Relaxed surfaces of Co2MnGe (Fm-3m)

Miller indices refer to the conventional cell with roughly a = 5.7 Å. A slab's termination, or an adsorbate's site, needn't be the most stable one. Unless it was free, the lattice is the bulk crystal's, which may come from another functional.

A (531) slab (22 Co, 11 Ge and 11 Mn atoms, net moment 61.9 μB), relaxed in r2SCAN with the first 16 atoms held:
44
Lattice="6.963 0 0 -1.1605 6.8656 0 0 0 24.6106" pbc="T T F"
Co 2.321 3.923 10.503
Ge 1.161 6.081 10.744
Co 1.161 1.373 10.984
Mn 0 3.531 11.224
Co 5.803 5.689 11.464
Ge 5.803 0.981 11.705
Co 4.642 3.139 11.945
Mn 3.482 5.296 12.185
Co 3.482 0.588 12.425
Ge 2.321 2.746 12.666
Co 1.161 4.904 12.906
Mn 1.161 0.196 13.146
Co 0 2.354 13.386
Ge 5.803 4.512 13.627
Co 4.642 6.669 13.867
Mn 4.642 1.962 14.107
Co 0.071 0.967 7.282
Mn 5.847 3.266 7.382
Co 4.744 5.523 7.653
Ge 4.667 0.748 7.898
Co 3.492 2.87 8.099
Mn 2.323 5.102 8.277
Co 2.276 0.478 8.526
Ge 1.146 2.587 8.805
Co -0.009 4.707 9.052
Mn -1.141 6.832 9.345
Co 5.805 2.147 9.571
Ge 4.634 4.302 9.77
Co 3.471 6.46 10.038
Mn 3.473 1.758 10.256
Co 3.496 4.131 14.361
Ge 2.343 6.279 14.605
Co 2.308 1.558 14.824
Mn 1.161 3.732 15.031
Co 0.004 5.9 15.27
Ge -0.006 1.189 15.57
Co 5.812 3.295 15.87
Mn 4.674 5.516 16.101
Co 4.623 0.839 16.278
Ge 3.481 2.944 16.508
Co 2.3 5.067 16.758
Mn 2.281 0.367 17.01
Co 1.188 2.677 17.155
Ge 0.008 4.751 17.347

A (531) slab (22 Co, 11 Ge and 11 Mn atoms, net moment 64.5 μB), relaxed in r2SCAN with the first 16 atoms held:
44
Lattice="6.963 0 0 -1.1605 6.8656 0 0 0 24.6106" pbc="T T F"
Ge 2.321 2.746 10.503
Co 1.161 4.904 10.744
Mn 1.161 0.196 10.984
Co 0 2.354 11.224
Ge 5.803 4.512 11.464
Co 4.642 6.669 11.705
Mn 4.642 1.962 11.945
Co 3.482 4.119 12.185
Ge 2.321 6.277 12.425
Co 2.321 1.569 12.666
Mn 1.161 3.727 12.906
Co 0 5.885 13.146
Ge 0 1.177 13.386
Co 5.803 3.335 13.627
Mn 4.642 5.493 13.867
Co 4.642 0.785 14.107
Mn -1.102 6.77 7.164
Co 5.84 2.108 7.359
Ge 4.672 4.272 7.675
Co 3.486 6.412 7.833
Mn 3.471 1.757 8.062
Co 2.333 3.972 8.297
Ge 1.165 6.114 8.593
Co 1.145 1.374 8.796
Mn 0.014 3.519 9.047
Co 5.812 5.671 9.317
Ge 5.802 0.969 9.543
Co 4.64 3.128 9.795
Mn 3.479 5.29 10.019
Co 3.49 0.596 10.26
Ge 3.509 2.939 14.39
Co 2.324 5.1 14.592
Mn 2.312 0.42 14.823
Co 1.168 2.579 15.057
Ge 0.011 4.733 15.218
Co -1.145 6.803 15.694
Mn 5.806 2.117 15.832
Co 4.748 4.328 16.08
Ge 3.47 6.429 16.265
Co 3.453 1.7 16.57
Mn 2.362 3.954 16.808
Co 0.997 6.145 16.986
Ge 1.094 1.529 17.231
Co -0.093 3.799 17.352

A (331) slab (16 Co, 8 Ge and 8 Mn atoms, net moment 46.5 μB), relaxed in r2SCAN with the first 12 atoms held:
32
Lattice="4.0201 0 0 2.0101 8.7616 0 0 0 24.3883" pbc="T T F"
Ge 4.02 3.689 10.401
Co 2.01 2.306 10.727
Mn 4.02 0.922 11.053
Co 4.02 8.3 11.379
Ge 2.01 6.917 11.705
Co 4.02 5.534 12.031
Mn 2.01 4.15 12.357
Co 4.02 2.767 12.683
Ge 2.01 1.383 13.009
Co 0 0 13.335
Mn 4.02 7.378 13.661
Co 2.01 5.995 13.988
Mn 2.01 8.724 7.126
Co 4.02 7.294 7.528
Ge 2.01 5.968 7.789
Co 4.02 4.658 8.091
Mn 2.01 3.236 8.387
Co 4.02 1.844 8.778
Ge 2.01 0.459 9.077
Co 2.01 7.847 9.419
Mn 4.02 6.45 9.773
Co 2.01 5.069 10.074
Ge 4.02 4.619 14.338
Co 2.01 3.231 14.623
Mn 4.02 1.849 14.909
Co 2.01 0.44 15.439
Ge 2.01 7.806 15.625
Co 4.02 6.493 15.93
Mn 2.01 5.066 16.307
Co 4.02 3.627 16.581
Ge 2.01 2.384 16.953
Co 4.02 0.994 17.123
